Relaxed surfaces of ThPt3 (P63/mmc)

Miller indices refer to the conventional cell with roughly a = 5.9 Å, c = 9.9 Å. A slab's termination, or an adsorbate's site, needn't be the most stable one. Unless it was free, the lattice is the bulk crystal's, which may come from another functional.

A (21-33) slab (84 Pt and 28 Th atoms), relaxed in r2SCAN with the first 40 atoms held:
112
Lattice="11.5101 0 0 -1.5291 15.6228 0 0 0 27.5434" pbc="T T F"
Pt 4.086 2.12 11.855
Pt 3.281 9.806 11.945
Th 1.168 1.241 12.07
Pt 6.923 1.241 12.07
Pt 0.403 9.052 12.07
Pt 6.158 9.052 12.07
Pt 9.036 8.298 12.194
Pt 9.759 0.362 12.284
Th 3.281 4.828 12.766
Pt 2.475 12.696 12.826
Pt 0.403 3.983 12.906
Pt 6.158 3.983 12.906
Pt -0.362 11.794 12.906
Th 5.393 11.794 12.906
Th 9.036 3.138 13.045
Pt 8.312 10.892 12.985
Pt 2.557 7.604 13.527
Pt 1.751 15.29 13.617
Th -0.362 6.724 13.742
Pt 5.393 6.724 13.742
Pt -1.126 14.536 13.742
Pt 4.629 14.536 13.742
Pt 7.506 13.782 13.866
Pt 8.23 5.845 13.956
Th 1.751 10.311 14.438
Pt 2.475 2.556 14.498
Th 5.393 1.655 14.578
Pt 11.149 1.655 14.578
Pt 4.629 9.466 14.578
Pt 10.384 9.466 14.578
Pt 8.312 0.753 14.657
Th 7.506 8.621 14.717
Pt 1.028 13.087 15.199
Pt 1.751 5.15 15.289
Pt 4.629 4.396 15.414
Pt 10.384 4.396 15.414
Pt 3.864 12.208 15.414
Th 9.619 12.208 15.414
Pt 7.506 3.642 15.538
Pt 6.701 11.328 15.628
Th 8.544 11.044 8.004
Pt 2.746 10.92 8.096
Pt 5.638 11.966 8.13
Pt -0.061 10.251 8.265
Th 2.795 5.824 8.841
Pt 5.721 6.669 8.836
Pt 7.748 13.685 8.809
Pt 4.956 14.554 8.828
Pt 8.477 5.962 8.924
Pt -1.008 13.022 8.854
Pt 1.875 13.705 8.892
Th 4.832 9.451 9.242
Pt -0.057 4.988 9.252
Pt 1.965 8.524 9.437
Pt 7.735 8.672 9.386
Th 8.525 0.901 9.504
Th 10.591 7.722 9.525
Pt 5.709 1.711 9.608
Pt 2.626 0.791 9.702
Pt 9.784 15.553 9.654
Pt 4.825 4.285 10.235
Pt 4.096 12.216 10.332
Pt 2.032 3.537 10.361
Pt 7.731 3.572 10.406
Pt 6.967 11.263 10.433
Th 1.214 11.415 10.43
Pt 10.565 2.713 10.526
Pt 9.742 10.403 10.618
Th 3.242 15 11.015
Pt 3.988 7.256 11.137
Pt 1.215 6.381 11.238
Th 6.97 6.309 11.278
Th 9.056 13.291 11.331
Pt 0.374 14.117 11.295
Pt 6.196 14.15 11.292
Pt 9.85 5.389 11.388
Th 1.732 0.19 16.119
Pt 0.922 8.026 16.138
Th 3.793 7.116 16.219
Pt 3.067 14.939 16.179
Pt 8.83 14.942 16.17
Pt 9.637 7.123 16.269
Pt 6.77 6.237 16.354
Th 5.953 14.105 16.385
Pt 1.008 3.021 16.877
Pt 0.218 10.748 16.927
Pt 3.148 9.95 17.02
Pt 3.874 2.172 17.124
Pt 8.872 9.841 17.051
Pt 5.956 9.08 17.181
Pt 6.682 1.353 17.299
Th 9.625 2.091 17.255
Pt 8.814 4.882 17.824
Pt 3.13 4.82 17.915
Th 0.196 5.573 17.906
Pt 8.125 12.575 17.927
Pt 5.214 11.68 18.036
Pt -0.601 13.361 17.962
Th 5.969 3.943 18.091
Th 2.34 12.677 18.078
Pt 0.188 0.328 18.421
Pt -0.567 8.444 18.416
Pt 7.323 15.238 18.533
Pt 1.565 15.419 18.513
Pt 4.432 14.69 18.631
Pt 5.094 6.76 18.708
Pt 2.332 7.423 18.697
Th 8.08 7.549 18.795
Pt 1.579 10.036 19.297
Pt 7.323 10.247 19.375
Th 10.121 11.066 19.4
Th 4.38 9.478 19.624

A (10-16) slab (84 Pt and 28 Th atoms), relaxed in r2SCAN with the first 40 atoms held:
112
Lattice="5.9331 0 0 0 32.3684 0 0 0 26.5797" pbc="T T F"
Pt 0 11.825 11.491
Th 2.967 11.913 11.463
Th 0 3.005 11.724
Pt 2.967 3.005 11.724
Pt 0 19.19 11.724
Th 2.967 19.19 11.724
Th 2.967 26.466 11.985
Pt 0 26.554 11.957
Pt 1.403 9.51 12.232
Pt 4.53 9.51 12.232
Pt 1.483 0.558 12.507
Pt 4.45 0.558 12.507
Pt 1.483 16.743 12.507
Pt 4.45 16.743 12.507
Pt 1.563 23.975 12.782
Pt 4.37 23.975 12.782
Th 0 7.019 13.029
Pt 2.967 6.931 13.057
Th 0 14.296 13.29
Pt 2.967 14.296 13.29
Pt 0 30.48 13.29
Th 2.967 30.48 13.29
Pt 2.967 21.66 13.523
Th 0 21.572 13.551
Pt 1.563 4.616 13.798
Pt 4.37 4.616 13.798
Pt 1.483 11.849 14.073
Pt 4.45 11.849 14.073
Pt 1.483 28.033 14.073
Pt 4.45 28.033 14.073
Pt 1.403 19.081 14.348
Pt 4.53 19.081 14.348
Pt 0 2.038 14.623
Th 2.967 2.125 14.595
Pt 0 9.402 14.856
Th 2.967 9.402 14.856
Th 0 25.586 14.856
Pt 2.967 25.586 14.856
Th 2.967 16.678 15.116
Pt 0 16.766 15.088
Pt 1.446 31.288 8.019
Pt 4.487 31.288 8.019
Pt 1.438 6.176 8.348
Pt 4.496 6.176 8.348
Th 2.967 21.72 8.426
Pt 0 21.544 8.63
Th 2.967 29.019 8.627
Pt 0 28.884 8.703
Th 2.967 3.823 8.785
Th 0 12.738 8.758
Pt 2.967 12.705 8.821
Pt 0 3.793 8.983
Pt 1.54 19.281 9.22
Pt 4.393 19.281 9.22
Pt 1.489 10.395 9.394
Pt 4.444 10.395 9.394
Pt 1.535 26.533 9.439
Pt 4.398 26.533 9.439
Pt 1.516 1.509 9.587
Pt 4.417 1.509 9.587
Th 0 16.868 9.84
Pt 2.967 16.887 9.879
Th 0 24.147 10.021
Th 2.967 7.937 10.071
Pt 0 7.96 10.145
Pt 2.967 24.098 10.061
Th 0 31.358 10.405
Pt 2.967 31.621 10.388
Pt 1.55 14.516 10.528
Pt 4.383 14.516 10.528
Pt 1.505 5.464 10.998
Pt 4.428 5.464 10.998
Pt 1.515 21.73 10.967
Pt 4.418 21.73 10.967
Pt 1.434 28.879 11.266
Pt 4.499 28.879 11.266
Pt 1.43 32.039 15.313
Pt 4.503 32.039 15.313
Pt 1.514 6.873 15.614
Pt 4.42 6.873 15.614
Pt 1.503 23.135 15.577
Pt 4.43 23.135 15.577
Pt 1.552 14.156 15.827
Pt 4.381 14.156 15.827
Pt 2.967 29.517 16.226
Pt 0 20.66 16.433
Th 0 29.603 16.361
Pt 2.967 4.524 16.523
Th 2.967 20.659 16.525
Th 0 4.489 16.554
Pt 2.967 11.773 16.663
Th 0 11.805 16.855
Pt 1.499 27.159 16.887
Pt 4.434 27.159 16.887
Pt 1.562 2.086 17.114
Pt 4.371 2.086 17.114
Pt 1.496 18.226 17.149
Pt 4.437 18.226 17.149
Pt 1.551 9.319 17.352
Pt 4.382 9.319 17.352
Pt 0 24.88 17.615
Th 2.967 24.787 17.753
Th 2.967 31.945 17.833
Pt 0 32.151 17.77
Pt 2.967 15.99 17.905
Pt 0 7.069 17.959
Th 0 15.852 17.971
Th 2.967 6.907 18.168
Pt 1.429 22.473 18.232
Pt 4.504 22.473 18.232
Pt 1.546 13.587 18.543
Pt 4.387 13.587 18.543
